Relaxed structures: F-43m LiZnN(110) on Pm-3m KMgF3(110)

4 cells of LiZnN(110) on 3 of KMgF3(110), with [1-10] along [1-11]; the film is strained by −0.4% and −0.4% in the plane and +0.4% along its normal. The learned potential PET-MAD placed the film on the substrate, for up to three pairs of terminations. DFT then relaxed up to 6 Å on each side of the interface, with the rest of the substrate held and the rest of the film rigid, and the same atoms of each slab alone.

The interface (63 F, 21 K, 52 Li, 21 Mg, 52 N and 52 Zn atoms), relaxed in r2SCAN+rVV10:
261
Lattice="3.95 5.5861 0 -7.9 5.5861 0 0 0 56" pbc="T T F"
F -1.975 4.186 6.926
F 1.975 4.186 6.926
F -1.975 9.772 6.926
K -3.949 5.454 7.927
K 0.001 5.454 7.927
K -3.949 11.04 7.927
F 0 2.564 8.11
F -3.95 8.15 8.11
F 0 8.15 8.11
Mg -1.974 2.843 8.22
Mg 1.976 2.843 8.22
Mg -1.974 8.429 8.22
F -5.926 6.857 9.402
F -1.976 6.857 9.402
F 1.974 6.857 9.402
F -1.977 4.09 9.667
F 1.973 4.09 9.667
F -1.977 9.676 9.667
F 0.001 0.011 10.948
Mg -5.924 5.579 10.934
F -3.95 5.598 10.948
Mg -1.974 5.579 10.934
F 0 5.598 10.948
Mg 1.976 5.579 10.934
K 0 2.759 10.976
K -3.95 8.346 10.976
K 0 8.346 10.976
F -1.975 1.397 12.352
F -5.925 4.19 12.352
F -1.975 4.19 12.352
F 1.975 4.19 12.352
F -5.925 6.983 12.352
F -1.975 6.983 12.352
K 0 0 13.748
F -3.95 2.793 13.748
Mg -1.975 2.793 13.748
F 0 2.793 13.748
Mg 1.975 2.793 13.748
K -3.95 5.586 13.748
K 0 5.586 13.748
F -3.95 8.379 13.748
Mg -1.975 8.379 13.748
F -1.975 1.397 15.145
F -5.925 4.19 15.145
F -1.975 4.19 15.145
F 1.975 4.19 15.145
F -5.925 6.983 15.145
F -1.975 6.983 15.145
F 0 0 16.541
K -3.95 2.793 16.541
K 0 2.793 16.541
Mg -5.925 5.586 16.541
F -3.95 5.586 16.541
Mg -1.975 5.586 16.541
F 0 5.586 16.541
Mg 1.975 5.586 16.541
K -3.95 8.379 16.541
F -1.975 1.397 17.938
F -5.925 4.19 17.938
F -1.975 4.19 17.938
F 1.975 4.19 17.938
F -5.925 6.983 17.938
F -1.975 6.983 17.938
K 0 0 19.335
F -3.95 2.793 19.335
Mg -1.975 2.793 19.335
F 0 2.793 19.335
Mg 1.975 2.793 19.335
K -3.95 5.586 19.335
K 0 5.586 19.335
F -3.95 8.379 19.335
Mg -1.975 8.379 19.335
F -1.979 4.22 20.69
F 1.974 4.203 20.719
F -1.993 6.989 20.731
F -1.963 1.422 20.773
F -5.923 6.99 20.788
F -1.978 9.763 20.784
K 0.011 2.764 22.106
Mg -1.984 5.591 22.121
F 0.004 5.633 22.115
Mg 1.983 5.573 22.146
K -0.035 8.399 22.116
Mg -5.936 5.569 22.226
F -3.961 5.571 22.172
K -3.933 8.378 22.154
F -3.954 11.162 22.15
F -1.89 4.095 23.384
F 1.896 4.129 23.48
F -1.995 6.986 23.539
F -5.962 4.248 23.713
F -5.931 6.915 23.677
F 1.986 6.871 23.659
F -3.978 2.844 24.805
Mg -2.052 2.805 24.833
K -0.038 5.721 24.875
Mg -5.886 8.393 24.882
F -3.951 8.391 24.891
F -0.016 2.631 25.044
Mg -1.986 8.375 25.033
K -3.808 5.686 25.141
K 3.872 5.535 25.426
F -1.958 4.219 26.024
F 1.834 4.095 26.251
F -1.747 6.993 26.324
Li -0.121 3.737 26.567
Li -4.772 9.102 27.698
N -2.785 9.745 27.736
Li -2.591 3.728 27.834
Zn -5.546 5.555 27.796
Li -0.709 6.392 27.82
N -4.612 7.12 27.912
N 1.436 7.06 27.9
Zn -2.77 7.812 28.167
N -0.475 4.198 28.282
Zn -0.755 2.184 28.4
Zn 1.248 5.161 28.363
Li -3.66 6.109 29.567
N -1.574 7.043 29.626
Li -1.415 9.2 29.603
Zn -3.545 10.499 29.61
N 2.399 4.228 29.74
Zn -5.567 7.691 29.661
Zn 0.461 7.74 29.654
N 0.382 1.416 29.827
N -3.482 4.177 29.777
Zn -1.58 4.921 29.776
Li 0.459 3.527 29.885
Li 2.474 6.249 29.997
Li -6.509 6.289 31.432
Li -0.588 6.363 31.444
N -4.541 7.006 31.418
Zn -2.585 7.717 31.36
Li -4.535 9.115 31.411
N -2.553 9.803 31.398
Zn -0.583 2.156 31.54
Li -2.568 3.51 31.469
N -0.566 4.228 31.519
Zn -4.518 4.904 31.453
Zn 1.366 4.923 31.545
N 1.394 7.003 31.472
N 0.413 1.421 33.18
Li 0.413 3.516 33.18
N -3.537 4.214 33.18
N 2.388 4.214 33.18
Zn -1.562 4.913 33.18
Li -3.537 6.309 33.18
Li 2.388 6.309 33.18
N -1.562 7.007 33.18
Zn -5.512 7.706 33.18
Zn 0.413 7.706 33.18
Li -1.562 9.102 33.18
Zn -3.537 10.499 33.18
Zn -0.575 2.12 34.905
Li -2.55 3.516 34.905
N -0.575 4.214 34.905
Zn -4.525 4.913 34.905
Zn 1.4 4.913 34.905
Li -6.5 6.309 34.905
Li -0.575 6.309 34.905
N -4.525 7.007 34.905
N 1.4 7.007 34.905
Zn -2.55 7.706 34.905
Li -4.525 9.102 34.905
N -2.55 9.8 34.905
N 0.413 1.421 36.631
Li 0.413 3.516 36.631
N -3.537 4.214 36.631
N 2.388 4.214 36.631
Zn -1.562 4.913 36.631
Li -3.537 6.309 36.631
Li 2.388 6.309 36.631
N -1.562 7.007 36.631
Zn -5.512 7.706 36.631
Zn 0.413 7.706 36.631
Li -1.562 9.102 36.631
Zn -3.537 10.499 36.631
Zn -0.575 2.12 38.357
Li -2.55 3.516 38.357
N -0.575 4.214 38.357
Zn -4.525 4.913 38.357
Zn 1.4 4.913 38.357
Li -6.5 6.309 38.357
Li -0.575 6.309 38.357
N -4.525 7.007 38.357
N 1.4 7.007 38.357
Zn -2.55 7.706 38.357
Li -4.525 9.102 38.357
N -2.55 9.8 38.357
N 0.413 1.421 40.082
Li 0.413 3.516 40.082
N -3.537 4.214 40.082
N 2.388 4.214 40.082
Zn -1.562 4.913 40.082
Li -3.537 6.309 40.082
Li 2.388 6.309 40.082
N -1.562 7.007 40.082
Zn -5.512 7.706 40.082
Zn 0.413 7.706 40.082
Li -1.562 9.102 40.082
Zn -3.537 10.499 40.082
Zn -0.575 2.12 41.808
Li -2.55 3.516 41.808
N -0.575 4.214 41.808
Zn -4.525 4.913 41.808
Zn 1.4 4.913 41.808
Li -6.5 6.309 41.808
Li -0.575 6.309 41.808
N -4.525 7.007 41.808
N 1.4 7.007 41.808
Zn -2.55 7.706 41.808
Li -4.525 9.102 41.808
N -2.55 9.8 41.808
N 0.413 1.421 43.534
Li 0.413 3.516 43.534
N -3.537 4.214 43.534
N 2.388 4.214 43.534
Zn -1.562 4.913 43.534
Li -3.537 6.309 43.534
Li 2.388 6.309 43.534
N -1.562 7.007 43.534
Zn -5.512 7.706 43.534
Zn 0.413 7.706 43.534
Li -1.562 9.102 43.534
Zn -3.537 10.499 43.534
Zn -0.589 2.131 45.221
N -0.577 4.217 45.235
Zn -4.539 4.924 45.221
Zn 1.386 4.924 45.221
N -4.527 7.01 45.235
N 1.398 7.01 45.235
Zn -2.564 7.717 45.221
N -2.552 9.803 45.235
Li -2.559 3.521 45.272
Li -6.509 6.314 45.272
Li -0.584 6.314 45.272
Li -4.534 9.107 45.272
Li 0.447 3.491 46.882
Li -3.503 6.284 46.882
Li 2.422 6.284 46.882
Li -1.528 9.077 46.882
N 0.416 1.419 46.995
N -3.534 4.212 46.995
N 2.391 4.212 46.995
Zn -1.55 4.903 47.038
N -1.559 7.005 46.995
Zn -5.5 7.696 47.038
Zn 0.425 7.696 47.038
Zn -3.525 10.489 47.038
Zn -0.747 2.242 48.465
Zn -4.697 5.035 48.465
Zn 1.228 5.035 48.465
Zn -2.722 7.828 48.465
N -0.555 4.199 48.636
N -4.505 6.993 48.636
N 1.42 6.993 48.636
N -2.53 9.786 48.636
Li -2.545 3.512 49.02
Li -6.495 6.305 49.02
Li -0.57 6.305 49.02
Li -4.52 9.098 49.02

The strained slab of F-43m LiZnN(110) alone (52 Li, 52 N and 52 Zn atoms), relaxed in r2SCAN+rVV10:
156
Lattice="3.95 5.5861 0 -7.9 5.5861 0 0 0 34.56" pbc="T T F"
Li -2.555 3.513 6.588
Li -6.505 6.305 6.585
Li -0.58 6.305 6.587
Li -4.531 9.1 6.59
N -0.565 4.197 6.99
N -4.515 6.99 6.99
N 1.41 6.99 6.99
N -2.541 9.783 6.99
Zn -0.761 2.24 7.178
Zn -4.712 5.034 7.178
Zn 1.214 5.034 7.178
Zn -2.737 7.827 7.177
N 0.403 1.418 8.643
N -3.547 4.211 8.643
N 2.378 4.211 8.643
Zn -1.568 4.907 8.588
N -1.572 7.004 8.642
Zn -5.518 7.699 8.587
Zn 0.407 7.7 8.587
Zn -3.543 10.493 8.588
Li 0.435 3.49 8.753
Li -3.515 6.283 8.753
Li 2.409 6.283 8.754
Li -1.541 9.075 8.753
Zn -0.608 2.133 10.423
Li -2.576 3.524 10.352
N -0.588 4.213 10.401
Zn -4.558 4.926 10.423
Zn 1.367 4.925 10.423
Li -6.526 6.317 10.353
Li -0.6 6.317 10.352
N -4.538 7.006 10.401
N 1.386 7.006 10.401
Zn -2.583 7.719 10.423
Li -4.551 9.11 10.352
N -2.564 9.8 10.401
N 0.4 1.419 12.105
Li 0.4 3.514 12.105
N -3.55 4.212 12.105
N 2.375 4.212 12.105
Zn -1.575 4.91 12.105
Li -3.55 6.307 12.105
Li 2.375 6.307 12.105
N -1.575 7.005 12.105
Zn -5.525 7.703 12.105
Zn 0.4 7.703 12.105
Li -1.575 9.1 12.105
Zn -3.55 10.497 12.105
Zn -0.587 2.117 13.83
Li -2.562 3.514 13.83
N -0.587 4.212 13.83
Zn -4.537 4.91 13.83
Zn 1.388 4.91 13.83
Li -6.512 6.307 13.83
Li -0.587 6.307 13.83
N -4.537 7.005 13.83
N 1.388 7.005 13.83
Zn -2.562 7.703 13.83
Li -4.537 9.1 13.83
N -2.562 9.798 13.83
N 0.4 1.419 15.556
Li 0.4 3.514 15.556
N -3.55 4.212 15.556
N 2.375 4.212 15.556
Zn -1.575 4.91 15.556
Li -3.55 6.307 15.556
Li 2.375 6.307 15.556
N -1.575 7.005 15.556
Zn -5.525 7.703 15.556
Zn 0.4 7.703 15.556
Li -1.575 9.1 15.556
Zn -3.55 10.497 15.556
Zn -0.587 2.117 17.282
Li -2.562 3.514 17.282
N -0.587 4.212 17.282
Zn -4.537 4.91 17.282
Zn 1.388 4.91 17.282
Li -6.512 6.307 17.282
Li -0.587 6.307 17.282
N -4.537 7.005 17.282
N 1.388 7.005 17.282
Zn -2.562 7.703 17.282
Li -4.537 9.1 17.282
N -2.562 9.798 17.282
N 0.4 1.419 19.008
Li 0.4 3.514 19.008
N -3.55 4.212 19.008
N 2.375 4.212 19.008
Zn -1.575 4.91 19.008
Li -3.55 6.307 19.008
Li 2.375 6.307 19.008
N -1.575 7.005 19.008
Zn -5.525 7.703 19.008
Zn 0.4 7.703 19.008
Li -1.575 9.1 19.008
Zn -3.55 10.497 19.008
Zn -0.587 2.117 20.733
Li -2.562 3.514 20.733
N -0.587 4.212 20.733
Zn -4.537 4.91 20.733
Zn 1.388 4.91 20.733
Li -6.512 6.307 20.733
Li -0.587 6.307 20.733
N -4.537 7.005 20.733
N 1.388 7.005 20.733
Zn -2.562 7.703 20.733
Li -4.537 9.1 20.733
N -2.562 9.798 20.733
N 0.4 1.419 22.459
Li 0.4 3.514 22.459
N -3.55 4.212 22.459
N 2.375 4.212 22.459
Zn -1.575 4.91 22.459
Li -3.55 6.307 22.459
Li 2.375 6.307 22.459
N -1.575 7.005 22.459
Zn -5.525 7.703 22.459
Zn 0.4 7.703 22.459
Li -1.575 9.1 22.459
Zn -3.55 10.497 22.459
Zn -0.602 2.129 24.146
Zn -4.552 4.922 24.146
Zn 1.373 4.922 24.146
Zn -2.577 7.715 24.146
Li -2.572 3.518 24.197
N -0.59 4.215 24.16
Li -6.522 6.311 24.197
Li -0.597 6.311 24.197
N -4.54 7.008 24.16
N 1.385 7.008 24.16
Li -4.547 9.104 24.197
N -2.565 9.801 24.16
Li 0.435 3.489 25.807
Li -3.515 6.282 25.807
Li 2.41 6.282 25.807
Li -1.54 9.075 25.807
N 0.403 1.416 25.92
N -3.547 4.209 25.92
N 2.378 4.209 25.92
N -1.572 7.003 25.92
Zn -1.563 4.9 25.963
Zn -5.513 7.694 25.963
Zn 0.412 7.694 25.963
Zn -3.538 10.487 25.963
Zn -0.76 2.239 27.39
Zn -4.71 5.032 27.39
Zn 1.215 5.032 27.39
Zn -2.735 7.826 27.39
N -0.568 4.197 27.561
N -4.518 6.99 27.561
N 1.407 6.99 27.561
N -2.542 9.783 27.561
Li -2.558 3.51 27.945
Li -6.507 6.303 27.945
Li -0.582 6.303 27.945
Li -4.532 9.096 27.945
